Relaxed surfaces of V4RhTi3S14 (P1)

Miller indices refer to the conventional cell with roughly a = 9.0 Å, b = 9.0 Å, c = 5.8 Å, alpha = 90.0°, beta = 90.0°, gamma = 120.0°. A slab's termination, or an adsorbate's site, needn't be the most stable one. Unless it was free, the lattice is the bulk crystal's, which may come from another functional.

A (001) slab (2 Rh, 28 S, 6 Ti and 8 V atoms, net moment 12 μB), relaxed in RPBE with the first 22 atoms held:
44
Lattice="9.0312 0 0 4.5341 7.8412 0 0 0 25.2249" pbc="T T F"
S 9.559 1.956 10.234
S 6.466 3.08 10.186
S 3.096 4.129 10.245
S 5.842 6.387 10.23
S 11.635 7.464 10.182
S 3.812 0.701 10.281
S 8.998 5.291 10.371
V 7.648 6.802 11.844
S 1.888 0.424 13.393
S 7.76 1.695 13.436
S 10.189 3.87 13.437
S 6.978 5.025 13.389
S 9.563 7.217 13.381
S 4.39 2.704 13.524
S 3.677 6.141 13.518
Ti 5.965 1.319 14.846
V 8.35 3.656 14.831
V 10.718 5.692 14.836
Rh 8.957 0.158 14.859
Ti 2.322 2.243 14.891
Ti 4.832 4.574 14.881
V 7.752 6.744 14.855
S 1.934 0.306 7.389
S 7.862 1.623 7.381
S 10.266 3.799 7.42
S 7.091 4.929 7.39
S 9.682 7.127 7.395
S 4.476 2.591 7.47
S 3.783 6.06 7.466
Rh 9.043 0.106 8.843
Ti 6.071 1.212 8.787
Ti 2.366 2.098 8.83
V 8.365 3.632 8.782
Ti 4.896 4.463 8.838
V 10.795 5.661 8.802
V 7.838 6.649 8.792
S 6.382 3.16 16.238
S 11.554 7.558 16.237
S 3.766 0.814 16.342
S 9.494 2.026 16.291
S 3.026 4.204 16.301
S 5.69 6.48 16.327
S 8.955 5.333 16.459
V 7.59 6.849 17.505

A (001) slab (2 Rh, 28 S, 6 Ti and 8 V atoms, net moment 12 μB), relaxed in RPBE with the first 29 atoms held:
44
Lattice="9.0312 0 0 4.5341 7.8412 0 0 0 25.2249" pbc="T T F"
S 1.934 0.306 6.139
S 7.862 1.623 6.131
S 7.091 4.929 6.14
S 9.682 7.127 6.145
S 4.476 2.591 6.22
S 10.266 3.799 6.17
S 3.783 6.06 6.216
Ti 6.071 1.212 7.537
V 8.365 3.632 7.532
V 7.838 6.649 7.542
Rh 9.043 0.106 7.593
Ti 2.366 2.098 7.58
Ti 4.896 4.463 7.588
V 10.795 5.661 7.552
S 6.466 3.08 8.936
S 11.635 7.464 8.932
S 3.812 0.701 9.031
S 9.559 1.956 8.984
S 3.096 4.129 8.995
S 5.842 6.387 8.98
S 8.998 5.291 9.121
V 7.648 6.802 10.594
S 1.888 0.424 12.143
S 6.978 5.025 12.139
S 9.563 7.217 12.131
S 7.76 1.695 12.186
S 10.189 3.87 12.187
S 4.39 2.704 12.274
S 3.677 6.141 12.268
V 7.758 6.742 13.537
Rh 8.946 0.181 13.593
Ti 6.002 1.281 13.606
Ti 2.238 2.344 13.624
V 8.319 3.661 13.605
Ti 4.829 4.511 13.607
V 10.74 5.693 13.599
S 3.76 0.828 15.034
S 6.373 3.154 14.999
S 5.686 6.483 15.03
S 11.574 7.554 15.011
S 9.477 2.034 15.06
S 3.021 4.203 15.062
S 8.939 5.358 15.202
V 7.57 6.892 16.202

A (001) slab (2 Rh, 28 S, 6 Ti and 8 V atoms, net moment 12 μB), relaxed in RPBE with the first 23 atoms held:
44
Lattice="9.0312 0 0 4.5341 7.8412 0 0 0 25.2249" pbc="T T F"
V 7.59 6.849 6.47
S 8.955 5.333 7.516
S 3.766 0.814 7.633
S 5.69 6.48 7.648
S 9.494 2.026 7.684
S 6.382 3.16 7.737
S 3.026 4.204 7.674
S 11.554 7.558 7.738
Rh 8.957 0.158 9.116
Ti 5.965 1.319 9.129
Ti 2.322 2.243 9.084
V 8.35 3.656 9.144
Ti 4.832 4.574 9.094
V 10.718 5.692 9.139
V 7.752 6.744 9.12
S 7.76 1.695 10.539
S 4.39 2.704 10.451
S 10.189 3.87 10.538
S 3.677 6.141 10.457
S 1.888 0.424 10.581
S 6.978 5.025 10.586
S 9.563 7.217 10.594
V 7.648 6.802 12.131
S 9.025 5.279 13.61
S 3.841 0.682 13.708
S 9.591 1.968 13.722
S 3.147 4.109 13.736
S 11.674 7.427 13.737
S 6.51 3.03 13.765
S 5.881 6.386 13.764
Rh 9.064 0.104 15.109
Ti 2.386 2.096 15.146
Ti 4.955 4.404 15.145
Ti 6.115 1.151 15.159
V 8.391 3.61 15.183
V 10.846 5.63 15.155
V 7.881 6.631 15.188
S 4.517 2.555 16.501
S 3.832 6.044 16.478
S 1.951 0.293 16.574
S 7.886 1.606 16.58
S 10.299 3.785 16.553
S 7.123 4.905 16.584
S 9.73 7.106 16.572

A (001) slab with H added as an adsorbate (1 H, 2 Rh, 28 S, 6 Ti and 8 V atoms, net moment 11.2 μB), relaxed in RPBE with the first 29 atoms held:
45
Lattice="9.0312 0 0 -4.4971 7.8412 0 0 0 25.2249" pbc="T T F"
S 1.934 0.306 6.139
S 7.862 1.623 6.131
S -1.94 4.929 6.14
S 0.651 7.127 6.145
S 4.476 2.591 6.22
S 1.235 3.799 6.17
S 3.783 6.06 6.216
Ti 6.071 1.212 7.537
V -0.666 3.632 7.532
V -1.193 6.649 7.542
Rh 0.011 0.106 7.593
Ti 2.366 2.098 7.58
Ti 4.896 4.463 7.588
V 1.764 5.661 7.552
S 6.466 3.08 8.936
S 2.603 7.464 8.932
S 3.812 0.701 9.031
S 0.528 1.956 8.984
S 3.096 4.129 8.995
S -3.189 6.387 8.98
S -0.033 5.291 9.121
V -1.383 6.802 10.594
S 1.888 0.424 12.143
S -2.053 5.025 12.139
S 0.532 7.217 12.131
S 7.76 1.695 12.186
S 1.158 3.87 12.187
S 4.39 2.704 12.274
S 3.677 6.141 12.268
V -1.265 6.732 13.486
Rh -0.088 0.184 13.604
Ti 5.999 1.301 13.615
Ti 2.25 2.31 13.633
V -0.704 3.663 13.602
Ti 4.823 4.523 13.62
V 1.703 5.688 13.605
S 3.744 0.802 15.032
S 6.378 3.16 14.997
S -3.304 6.489 15.012
S 2.535 7.55 15.005
S 0.437 2.045 15.057
S 3.013 4.206 15.057
S -0.134 5.399 15.171
V -1.48 6.912 16.314
H -1.544 6.989 17.999

A (001) slab with H added as an adsorbate (1 H, 2 Rh, 28 S, 6 Ti and 8 V atoms, net moment 13 μB), relaxed in RPBE with the first 23 atoms held:
45
Lattice="9.0312 0 0 -4.4971 7.8412 0 0 0 25.2249" pbc="T T F"
V -1.441 6.849 6.47
S -0.076 5.333 7.516
S 3.766 0.814 7.633
S -3.341 6.48 7.648
S 0.463 2.026 7.684
S 6.382 3.16 7.737
S 3.026 4.204 7.674
S 2.523 7.558 7.738
Rh -0.075 0.158 9.116
Ti 5.965 1.319 9.129
Ti 2.322 2.243 9.084
V -0.681 3.656 9.144
Ti 4.832 4.574 9.094
V 1.687 5.692 9.139
V -1.279 6.744 9.12
S 7.76 1.695 10.539
S 4.39 2.704 10.451
S 1.158 3.87 10.538
S 3.677 6.141 10.457
S 1.888 0.424 10.581
S -2.053 5.025 10.586
S 0.532 7.217 10.594
V -1.383 6.802 12.131
S -0.036 5.25 13.581
S 3.844 0.686 13.711
S 0.591 1.97 13.7
S 6.526 2.922 13.703
S 2.646 7.397 13.713
S -3.158 6.374 13.767
S 3.221 4.156 13.86
Rh 0.037 0.133 15.104
Ti 2.411 2.173 15.137
V 1.694 5.58 15.118
Ti 6.101 1.003 15.174
V -0.602 3.533 15.167
Ti 5.264 4.17 15.162
V -1.204 6.651 15.158
S 3.86 6.033 16.287
S 1.953 0.329 16.557
S 7.88 1.586 16.579
S 4.549 2.505 16.563
S 1.244 3.805 16.587
S -1.929 4.879 16.593
S 0.674 7.095 16.591
H 3.855 6.25 17.631
